Relaxed point defects in Ir3Si2 (P-3m1)

Each is one defect in a periodic cell, named by the atoms that it adds and removes. Nearby atoms may have rearranged, and its site needn't be the most stable one. Unless it was free, the lattice is the bulk crystal's, which may come from another functional.

One interstitial N atom (Ir42NSi28), relaxed in LDA with the lattice free:
71
Lattice="-9.9182 3.4359 0.0144 -17.8533 -3.4374 0.0366 -17.8722 -3.4484 10.2377" pbc="T T T"
Si -19.864 -2.313 1.003
Si -15.846 -2.311 0.952
Si -21.812 1.134 1.014
Si -13.891 1.13 0.996
Si -9.915 1.136 1.003
Si -5.962 1.138 0.983
Si -17.85 1.163 0.951
Ir -21.842 -1.156 1.642
Ir -13.88 -1.163 1.62
Ir -9.908 -1.152 1.636
Ir -15.872 2.287 1.623
Ir -11.911 2.268 1.615
Ir -17.87 -1.163 1.657
Ir -25.787 -1.148 1.667
Ir -19.948 -2.364 3.376
Ir -27.79 -2.312 3.431
Ir -23.818 -2.292 3.417
Ir -15.816 -2.33 3.378
N -16.948 -0.633 3.446
Ir -21.82 1.121 3.4
Ir -13.889 1.131 3.381
Ir -17.85 1.197 3.381
Si -23.776 -4.549 4.03
Si -13.831 -1.154 4.007
Si -9.953 -1.148 4.032
Si -29.775 -1.195 4.062
Si -25.808 -1.189 4.065
Si -21.862 -1.151 4.053
Si -18.202 -1.353 4.339
Ir -29.776 -3.461 5.113
Ir -25.803 -3.473 5.085
Ir -21.849 -3.466 5.108
Ir -27.777 -0.064 5.101
Ir -23.83 -0.003 5.075
Ir -19.886 0.018 5.088
Ir -15.821 0.017 5.077
Si -23.823 -2.327 6.133
Si -15.889 -2.329 6.128
Si -11.964 -2.289 6.143
Si -35.739 -2.304 6.171
Si -31.745 -2.296 6.166
Si -27.783 -2.349 6.173
Si -19.901 -2.334 6.184
Ir -17.867 -1.161 6.744
Ir -31.784 -4.589 6.793
Ir -27.803 -4.613 6.786
Ir -33.75 -1.186 6.789
Ir -29.763 -1.179 6.783
Ir -25.804 -1.181 6.753
Ir -21.859 -1.152 6.752
Ir -33.754 -5.747 8.549
Ir -23.831 -2.32 8.519
Ir -19.859 -2.314 8.536
Ir -39.692 -2.326 8.574
Ir -35.735 -2.32 8.563
Ir -31.763 -2.32 8.564
Ir -27.794 -2.302 8.556
Si -25.806 -1.162 9.149
Si -35.728 -4.605 9.209
Si -31.757 -4.612 9.178
Si -27.796 -4.598 9.174
Si -33.749 -1.166 9.171
Si -29.782 -1.173 9.18
Si -21.85 -1.18 9.151
Ir -41.683 -3.469 10.213
Ir -37.703 -3.472 10.235
Ir -33.753 -3.466 10.223
Ir -29.763 -3.471 10.211
Ir -21.848 -3.457 10.185
Ir -25.812 -3.44 10.197
Ir -17.878 -3.44 10.198
